Relaxed surfaces of InAl2N3 (P63mc)

Miller indices refer to the conventional cell with roughly a = 3.2 Å, c = 15.7 Å. A slab's termination, or an adsorbate's site, needn't be the most stable one. Unless it was free, the lattice is the bulk crystal's, which may come from another functional.

A (10-10) slab (16 Al, 8 In and 24 N atoms), relaxed in r2SCAN+rVV10:
48
Lattice="3.2319 0 0 0 15.9061 0 0 0 23.6697" pbc="T T F"
N 1.616 6.88 6.87
In 1.616 0.16 7.113
N 1.616 12.498 7.431
N 1.616 2.174 7.469
Al 1.616 5.246 7.562
Al 1.616 10.755 7.621
In 0 7.802 7.758
N 0 15.031 7.903
Al 0 13.133 8.07
Al 0 2.7 8.221
N 0 9.992 8.159
N 0 4.587 8.25
N 0 7.075 9.84
In 0 0.016 9.911
Al 0 10.701 10.034
N 0 12.597 10.002
N 0 2.178 10.1
Al 0 5.226 10.089
In 1.616 7.947 10.824
N 1.616 10.135 10.871
Al 1.616 13.168 10.864
N 1.616 15.046 10.889
Al 1.616 2.741 10.955
N 1.616 4.644 10.954
Al 1.616 10.694 12.714
N 1.616 12.597 12.716
N 1.616 2.182 12.799
Al 1.616 5.215 12.806
N 1.616 7.093 12.781
In 1.616 15.9 12.846
Al 0 2.748 13.636
N 0 10.131 13.57
Al 0 13.179 13.58
N 0 4.644 13.668
In 0 7.969 13.759
N 0 15.028 13.83
Al 0 10.653 15.449
N 0 12.54 15.419
N 0 2.039 15.511
Al 0 5.18 15.599
N 0 7.078 15.767
In 0 15.755 15.912
Al 1.616 2.802 16.048
Al 1.616 13.199 16.108
N 1.616 4.545 16.238
N 1.616 10.127 16.201
In 1.616 8.113 16.557
N 1.616 14.833 16.8

A (11-20) slab (28 Al, 14 In and 42 N atoms), relaxed in r2SCAN+rVV10:
84
Lattice="5.5978 0 0 0 15.9061 0 0 0 24.0357" pbc="T T F"
N 1.764 6.98 6.841
N 3.834 14.933 6.841
In 3.592 7.937 6.996
In 2.006 15.89 6.996
N 1.904 2.022 7.38
N 3.658 4.546 7.393
N 3.693 9.975 7.38
N 1.94 12.499 7.393
Al 2.026 5.296 7.464
Al 3.572 13.249 7.464
Al 3.517 2.796 7.587
Al 2.081 10.75 7.587
N 4.619 7.064 8.626
In 0.925 7.913 8.566
N 0.979 15.017 8.626
In 4.673 15.866 8.566
Al 0.918 2.698 8.82
N 0.917 4.615 8.831
Al 4.675 5.197 8.799
Al 4.68 10.651 8.82
N 4.681 12.568 8.831
Al 0.923 13.151 8.799
N 4.687 2.124 8.875
N 0.911 10.077 8.875
In 1.86 0.017 10.326
N 1.833 7.083 10.31
In 3.738 7.97 10.326
N 3.765 15.036 10.31
N 1.877 2.2 10.444
N 3.744 4.643 10.441
Al 1.877 5.209 10.434
N 3.721 10.153 10.444
N 1.854 12.596 10.441
Al 3.721 13.162 10.434
Al 3.736 2.742 10.467
Al 1.862 10.695 10.467
N 4.686 2.176 12.018
Al 0.937 2.752 12.018
N 0.931 4.654 12.018
Al 4.668 5.231 12.018
N 4.634 7.104 12.018
In 0.953 7.942 12.018
N 0.911 10.129 12.018
Al 4.661 10.705 12.018
N 4.667 12.608 12.018
Al 0.93 13.184 12.018
N 0.964 15.057 12.018
In 4.645 15.895 12.018
N 1.877 2.2 13.592
Al 3.736 2.742 13.569
N 3.744 4.643 13.595
Al 1.877 5.209 13.602
N 3.721 10.153 13.592
Al 1.862 10.695 13.569
N 1.854 12.596 13.595
Al 3.721 13.162 13.602
In 1.86 0.017 13.71
N 1.833 7.083 13.726
In 3.738 7.97 13.71
N 3.765 15.036 13.726
N 4.687 2.124 15.161
Al 0.918 2.698 15.215
N 0.917 4.615 15.205
Al 4.675 5.197 15.236
N 0.911 10.077 15.161
Al 4.68 10.651 15.215
N 4.681 12.568 15.205
Al 0.923 13.151 15.236
N 4.619 7.064 15.41
N 0.979 15.017 15.41
In 0.925 7.913 15.47
In 4.673 15.866 15.47
Al 3.517 2.796 16.448
Al 2.081 10.75 16.448
N 3.658 4.546 16.642
Al 2.026 5.296 16.572
N 1.94 12.499 16.642
Al 3.572 13.249 16.572
N 1.904 2.022 16.655
N 3.693 9.975 16.655
In 3.592 7.937 17.039
In 2.006 15.89 17.039
N 1.764 6.98 17.194
N 3.834 14.933 17.194

A (21-30) slab (40 Al, 20 In and 60 N atoms), relaxed in r2SCAN+rVV10:
120
Lattice="8.5508 0 0 0 15.9061 0 0 0 24.2136" pbc="T T F"
N 1.876 6.946 6.805
In 2.064 0.014 7.024
N 3.864 14.938 7.264
N 1.892 2.034 7.406
In 3.597 7.927 7.371
N 1.902 12.492 7.411
Al 2.003 5.288 7.499
Al 2.004 10.741 7.617
N 3.626 9.973 7.722
N 3.611 4.543 7.761
Al 3.487 13.242 7.796
Al 3.432 2.799 7.927
N 7.23 6.954 7.932
In 7.355 0.115 8.144
In 0.545 7.835 8.19
N 0.628 15.034 8.31
N 7.384 2.154 8.43
N 7.405 12.525 8.44
Al 7.436 5.279 8.542
Al 0.584 13.15 8.543
Al 0.603 2.681 8.609
N 0.632 4.603 8.625
N 0.607 10.009 8.631
Al 7.469 10.782 8.643
In 4.314 15.872 9.134
N 4.272 7.065 9.177
Al 4.321 5.206 9.334
Al 4.32 10.65 9.318
N 4.322 12.57 9.344
N 4.327 2.129 9.414
In 6.165 7.898 9.457
N 6.178 15.037 9.55
Al 6.151 13.163 9.628
Al 6.144 2.72 9.681
N 6.133 4.619 9.705
N 6.12 10.071 9.692
In 1.222 0.011 10.227
N 1.187 7.077 10.166
N 1.26 2.192 10.405
Al 1.269 5.212 10.396
Al 1.255 10.692 10.41
N 1.239 12.595 10.37
In 3.041 7.959 10.629
N 3.079 15.036 10.64
N 3.064 10.145 10.729
Al 3.05 13.154 10.724
Al 3.066 2.738 10.782
N 3.083 4.641 10.758
In 6.714 0.02 11.404
N 6.735 2.191 11.444
N 6.705 7.087 11.356
Al 6.706 10.698 11.436
N 6.712 12.598 11.415
Al 6.722 5.22 11.451
N 0.006 4.651 11.747
In 0.035 7.929 11.706
N 8.533 10.125 11.718
Al 8.546 13.178 11.721
N 0.042 15.057 11.734
Al 0.007 2.744 11.75
N 3.683 2.172 12.496
Al 3.67 5.225 12.492
N 3.623 7.104 12.48
Al 3.658 10.697 12.463
N 3.659 12.604 12.467
In 3.63 15.882 12.507
Al 5.51 2.745 12.778
N 5.504 4.645 12.799
In 5.502 7.973 12.81
N 5.481 10.144 12.769
Al 5.494 13.173 12.763
N 5.511 15.04 12.858
Al 0.598 10.691 13.432
N 0.601 2.192 13.485
Al 0.614 5.201 13.49
N 0.582 12.594 13.456
In 0.624 0.005 13.585
N 0.586 7.082 13.574
Al 2.409 2.738 13.804
N 2.426 4.642 13.844
N 2.404 10.145 13.809
Al 2.395 13.165 13.817
In 2.443 7.964 13.986
N 2.477 15.03 14.048
N 6.095 2.118 14.522
Al 6.071 10.673 14.533
N 6.083 12.572 14.509
Al 6.065 5.21 14.586
N 6.037 7.084 14.664
N 7.888 10.082 14.799
In 6.051 15.851 14.756
Al 7.895 2.696 14.896
N 7.893 4.617 14.87
Al 7.894 13.159 14.879
N 7.944 15.018 15.036
In 7.902 7.919 15.08
N 3.058 2.056 15.583
Al 4.746 2.829 15.571
Al 3.062 10.634 15.604
N 3.033 12.556 15.589
Al 3.081 5.197 15.67
Al 4.78 13.232 15.671
N 4.811 4.572 15.773
N 4.831 10.107 15.783
N 3.036 7.081 15.904
In 3.12 15.788 16.023
In 4.86 8.068 16.07
Al 0.233 10.752 16.287
N 4.986 14.907 16.282
Al 0.178 5.288 16.417
N 0.039 2.02 16.492
N 0.054 12.496 16.452
Al 1.66 2.788 16.596
Al 1.662 13.241 16.714
N 1.762 4.539 16.802
N 1.773 9.987 16.807
In 0.068 15.88 16.843
N 8.352 6.985 16.95
In 1.6 7.967 17.19
N 1.788 14.899 17.409

A (20-21) slab (32 Al, 16 In and 48 N atoms), relaxed in r2SCAN+rVV10 with the first 38 atoms held:
96
Lattice="3.2319 0 0 1.616 31.9352 0 0 0 26.1817" pbc="T T F"
N 3.232 22.535 11.033
Al 1.616 12.676 11.102
N 1.616 14.53 11.265
Al 3.232 26.165 11.352
N 3.232 28.039 11.517
Al 1.616 18.161 11.585
N 1.616 20.034 11.749
In 3.232 31.358 11.809
N 1.616 1.597 12
In 1.616 23.353 12.041
N 1.616 25.528 12.233
Al 1.616 4.59 12.264
N 1.616 6.444 12.427
Al 1.616 28.521 12.496
Al 1.616 10.075 12.746
N 1.616 30.375 12.659
N 1.616 11.948 12.911
Al 3.232 2.071 12.979
N 3.232 3.944 13.143
In 1.616 15.267 13.203
In 3.232 7.263 13.435
N 1.616 17.442 13.394
N 3.232 9.438 13.627
Al 1.616 20.435 13.658
N 1.616 22.289 13.821
Al 3.232 12.431 13.89
N 3.232 14.285 14.053
Al 1.616 25.92 14.14
N 1.616 27.793 14.305
Al 3.232 17.916 14.373
N 3.232 19.789 14.538
In 1.616 31.112 14.597
N 3.232 1.351 14.788
In 3.232 23.108 14.83
N 3.232 25.282 15.021
Al 3.232 4.345 15.052
N 3.232 6.199 15.215
Al 3.232 28.276 15.284
N 1.616 12.259 7.594
In 1.616 15.859 7.58
Al 1.616 10.464 7.724
N 1.616 22.623 7.994
N 1.616 17.858 8.074
N 3.232 9.841 8.264
Al 3.232 12.811 8.308
N 3.232 14.75 8.266
Al 1.616 20.905 8.457
Al 3.232 18.308 8.874
In 3.232 23.421 8.999
Al 1.616 26.411 8.974
N 1.616 28.165 8.958
In 1.616 31.728 8.991
N 3.232 20.203 9.083
N 3.232 1.794 9.388
N 3.232 6.608 9.46
N 3.232 25.604 9.467
Al 3.232 28.747 9.665
N 3.232 30.644 9.717
Al 3.232 4.888 9.829
Al 3.232 10.298 10.084
Al 1.616 2.254 10.174
N 3.232 12.204 10.211
In 3.232 15.472 10.34
N 1.616 4.131 10.397
In 1.616 7.518 10.396
N 3.232 17.642 10.698
N 1.616 9.646 10.893
Al 3.232 20.681 10.971
Al 3.232 9.728 15.513
N 3.232 30.153 15.559
Al 1.616 1.799 15.659
N 3.232 11.653 15.657
N 1.616 3.654 15.847
N 3.232 17.046 16.143
N 1.616 9.145 16.2
In 3.232 14.815 16.197
In 1.616 7.066 16.385
Al 1.616 12.225 16.385
Al 3.232 20.174 16.483
Al 1.616 17.757 16.761
N 3.232 22.06 16.776
Al 3.232 25.621 16.929
N 1.616 13.869 17.089
N 1.616 19.484 17.083
N 3.232 27.523 17.054
N 1.616 1.012 17.503
N 1.616 25.052 17.639
Al 1.616 4.086 17.692
In 1.616 23.001 17.672
In 3.232 30.698 17.677
Al 1.616 28.13 17.792
Al 3.232 1.712 18.105
N 1.616 5.9 18.184
N 3.232 3.457 18.458
N 1.616 29.742 18.537
In 3.232 5.683 19.551

A (10-10) slab (24 Al, 12 In and 36 N atoms), relaxed in r2SCAN+rVV10 with the first 24 atoms held:
72
Lattice="3.2319 0 0 0 15.9061 0 0 0 29.2675" pbc="T T F"
N 1.616 2.178 12.768
Al 1.616 5.182 12.768
N 1.616 7.044 12.768
Al 1.616 10.688 12.768
N 1.616 12.569 12.768
In 1.616 15.901 12.768
Al 0 2.735 13.701
N 0 4.616 13.701
In 0 7.948 13.701
N 0 10.131 13.701
Al 0 13.135 13.701
N 0 14.997 13.701
N 0 2.178 15.567
Al 0 5.182 15.567
N 0 7.044 15.567
Al 0 10.688 15.567
N 0 12.569 15.567
In 0 15.901 15.567
Al 1.616 2.735 16.5
N 1.616 4.616 16.5
In 1.616 7.948 16.5
N 1.616 10.131 16.5
Al 1.616 13.135 16.5
N 1.616 14.997 16.5
N 1.616 6.847 6.846
In 1.616 0.106 7.084
N 1.616 2.123 7.437
Al 1.616 5.21 7.532
N 1.616 12.444 7.466
In 0 7.762 7.746
Al 1.616 10.705 7.674
N 0 14.977 7.876
Al 0 13.082 8.098
Al 0 2.654 8.189
N 0 4.544 8.22
N 0 9.943 8.216
N 0 7.031 9.815
In 0 15.883 9.87
N 0 12.55 10.042
N 0 2.14 10.069
Al 0 5.184 10.058
Al 0 10.659 10.091
In 1.616 7.888 10.815
N 1.616 15.009 10.844
Al 1.616 2.701 10.933
N 1.616 4.605 10.932
N 1.616 10.086 10.942
Al 1.616 13.132 10.91
N 1.616 2.133 18.325
Al 1.616 10.654 18.335
N 1.616 12.558 18.335
Al 1.616 5.179 18.358
N 1.616 7.056 18.423
In 1.616 15.841 18.453
Al 0 2.706 19.177
N 0 4.597 19.225
N 0 10.093 19.198
Al 0 13.137 19.209
In 0 7.93 19.398
N 0 14.984 19.452
N 0 12.497 21.047
N 0 1.99 21.052
Al 0 10.607 21.079
Al 0 5.129 21.169
N 0 7.024 21.392
In 0 15.715 21.522
Al 1.616 2.752 21.593
Al 1.616 13.163 21.736
N 1.616 4.491 21.802
N 1.616 10.076 21.83
In 1.616 8.059 22.183
N 1.616 14.8 22.421
